Relaxed crystal structures

NaAgO (I4/mmm), relaxed in PBE:
{"group": "I4/mmm", "cell": {"a": 9.555, "c": 4.694}, "sites": [["Na", "8i", 0.339, 0, 0], ["Ag", "8h", 0.3431, 0.3431, 0], ["O", "8j", 0.1919, 0.5, 0]]}

NaNbO2 (P63/mmc), relaxed in PBE:
{"group": "P6_3/mmc", "cell": {"a": 2.977, "c": 11.65}, "sites": [["Na", "2a", 0, 0, 0], ["Nb", "2d", "1/3", "2/3", 0.75], ["O", "4f", "1/3", "2/3", 0.1378]]}

Na2PtO3 (C2/m), relaxed in PBE:
{"group": "C2/m", "cell": {"a": 5.51, "b": 9.542, "c": 5.647, "beta": 109.28}, "sites": [["Pt", "4g", 0, 0.3331, 0], ["Na", "2a", 0, 0, 0], ["Na", "2d", 0, 0.5, 0.5], ["Na", "4h", 0, 0.1604, 0.5], ["O", "8j", 0.2492, 0.3187, 0.7933], ["O", "4i", 0.7087, 0, 0.2077]]}

Na2PtO2 (Immm), relaxed in PBE:
{"group": "Immm", "cell": {"a": 4.641, "b": 3.173, "c": 9.581}, "sites": [["Pt", "2b", 0, 0.5, 0.5], ["O", "4i", 0, 0, 0.3617], ["Na", "4j", 0.5, 0, 0.3244]]}

Na4TeO5 (P-1), relaxed in PBE:
{"group": "P-1", "cell": {"a": 5.816, "b": 8.636, "c": 5.774, "alpha": 101.54, "beta": 102.53, "gamma": 108.65}, "sites": [["Te", "2i", 0.1964, 0.2029, 0.1038], ["Na", "1c", 0, 0.5, 0], ["Na", "1b", 0, 0, 0.5], ["Na", "2i", 0.5862, 0.1001, 0.7903], ["Na", "2i", 0.3962, 0.4005, 0.7032], ["Na", "2i", 0.2044, 0.6993, 0.588], ["O", "2i", 0.1543, 0.9618, 0.8848], ["O", "2i", 0.5188, 0.3124, 0.0547], ["O", "2i", 0.1745, 0.4006, 0.311], ["O", "2i", 0.3679, 0.1543, 0.3942], ["O", "2i", 0.016, 0.24, 0.8069]]}

Na2TeO4 (C2/c), relaxed in PBE:
{"group": "C2/c", "cell": {"a": 6.596, "b": 12.262, "c": 5.382, "beta": 115.64}, "sites": [["Te", "4e", 0, 0.0699, 0.25], ["Na", "4e", 0, 0.3447, 0.25], ["Na", "4e", 0, 0.7777, 0.25], ["O", "8f", 0.8293, 0.0536, 0.8377], ["O", "8f", 0.7935, 0.1734, 0.2571]]}

NaCuO (I4/mmm), relaxed in PBE:
{"group": "I4/mmm", "cell": {"a": 8.886, "c": 4.752}, "sites": [["Na", "8i", 0.3256, 0, 0], ["Cu", "8h", 0.3519, 0.3519, 0], ["O", "8j", 0.2064, 0.5, 0]]}

Na3BiO4 (C2/c), relaxed in PBE:
{"group": "C2/c", "cell": {"a": 6.691, "b": 13.503, "c": 5.722, "beta": 122.91}, "sites": [["Bi", "4e", 0, 0.0685, 0.25], ["Na", "4e", 0, 0.3121, 0.25], ["Na", "4e", 0, 0.5651, 0.25], ["Na", "4e", 0, 0.8022, 0.25], ["O", "8f", 0.7912, 0.0512, 0.7942], ["O", "8f", 0.7703, 0.1732, 0.246]]}

Na3BiO4 (C2/c), relaxed in PBE:
{"group": "C2/c", "cell": {"a": 11.979, "b": 6.77, "c": 5.733, "beta": 110.94}, "sites": [["Bi", "4e", 0, 0.1369, 0.25], ["Na", "4e", 0, 0.6179, 0.25], ["Na", "8f", 0.2444, 0.3773, 0.239], ["O", "8f", 0.1054, 0.1014, 0.0042], ["O", "8f", 0.1162, 0.345, 0.4741]]}

Na2PdO3 (C2/m), relaxed in PBE:
{"group": "C2/m", "cell": {"a": 5.455, "b": 9.449, "c": 5.674, "beta": 109.02}, "sites": [["Pd", "4g", 0, 0.3331, 0], ["Na", "2a", 0, 0, 0], ["Na", "2d", 0, 0.5, 0.5], ["Na", "4h", 0, 0.16, 0.5], ["O", "8j", 0.2477, 0.3175, 0.7925], ["O", "4i", 0.7069, 0, 0.2087]]}

NaAuO (I4/mmm), relaxed in PBE:
{"group": "I4/mmm", "cell": {"a": 9.416, "c": 4.796}, "sites": [["Na", "8i", 0.3282, 0, 0], ["Au", "8h", 0.3396, 0.3396, 0], ["O", "8j", 0.1911, 0.5, 0]]}
